Relaxed point defects in Ru2Ge3 (P-4c2)

Each is one defect in a periodic cell, named by the atoms that it adds and removes. Nearby atoms may have rearranged, and its site needn't be the most stable one. Unless it was free, the lattice is the bulk crystal's, which may come from another functional.

One interstitial C atom (CGe48Ru32), relaxed in r2SCAN with the lattice free:
81
Lattice="11.5053 0.006 0.025 0.006 11.4319 -0.0142 -5.7294 5.7013 9.3464" pbc="T T T"
Ru 2.883 2.858 0.115
Ru 2.891 8.574 0.139
Ru 8.628 2.87 0.153
Ru 8.772 8.535 0.402
Ge 10.27 6.557 0.576
Ge 4.344 0.847 0.694
Ge 10.109 0.845 0.665
Ge 1.469 4.85 0.725
Ge 7.205 4.87 0.744
Ge 7.211 10.529 0.695
Ge 1.467 10.587 0.725
Ge 4.201 6.543 0.822
Ru -0.012 2.86 1.254
Ru 5.769 2.852 1.251
Ru 5.762 8.548 1.293
Ru 0.053 8.593 1.324
Ge 1.971 1.785 2.266
Ge 7.715 1.753 2.298
Ge 3.817 3.924 2.299
Ge 9.55 4.032 2.259
Ge 1.971 7.483 2.301
Ge 3.816 9.686 2.259
Ru 0.012 5.721 2.413
Ge 7.74 7.477 2.366
Ge 9.605 9.741 2.367
Ru 0.014 11.45 2.445
Ru 5.774 11.414 2.429
Ru 5.753 5.709 2.459
Ru 2.888 5.717 3.634
Ru 2.887 11.431 3.61
Ru 8.626 5.715 3.715
Ru 8.623 11.453 3.704
Ge -0.982 13.247 3.708
Ge 4.903 13.232 3.722
Ge 0.876 3.956 3.762
Ge 6.685 3.984 3.842
Ge -0.935 7.465 3.799
Ge 4.843 7.478 3.819
Ge 0.93 9.636 3.77
Ge 6.718 9.671 3.81
Ru 2.88 2.851 4.607
Ru 2.888 8.579 4.83
Ru -2.902 14.289 4.808
Ru -2.872 8.563 4.856
Ge 1.234 12.274 5.142
Ge 1.412 6.567 5.339
Ge 4.407 10.563 5.27
Ge -1.454 4.862 5.408
Ge 4.286 4.851 5.408
Ge 7.187 6.571 5.431
Ge -1.457 10.561 5.386
Ge 7.235 12.298 5.46
Ru -0.05 14.299 5.818
Ru 0.018 8.564 5.953
Ru 5.751 8.581 5.987
Ru 5.765 14.304 5.96
Ge 3.803 13.035 6.573
Ge 1.962 15.32 6.789
Ge 1.97 9.739 6.924
Ge -1.925 13.179 6.949
Ge -3.784 15.41 6.93
Ge 3.774 7.447 6.952
Ge -1.924 7.461 6.978
Ge -3.787 9.647 6.986
Ru 0.031 5.691 7.119
Ru 5.747 5.709 7.148
Ru -0.006 11.406 7.064
Ru 5.721 11.456 7.144
C 2.533 13.717 7.892
Ru 2.907 5.644 8.311
Ru -2.855 5.703 8.336
Ru -2.872 11.423 8.322
Ru 2.832 11.523 8.338
Ge 4.833 9.628 8.437
Ge -4.793 13.224 8.443
Ge -4.807 7.448 8.477
Ge 0.97 7.462 8.452
Ge -0.891 9.671 8.468
Ge 0.811 13.111 8.546
Ge 4.861 15.339 8.49
Ge -0.886 15.356 8.456
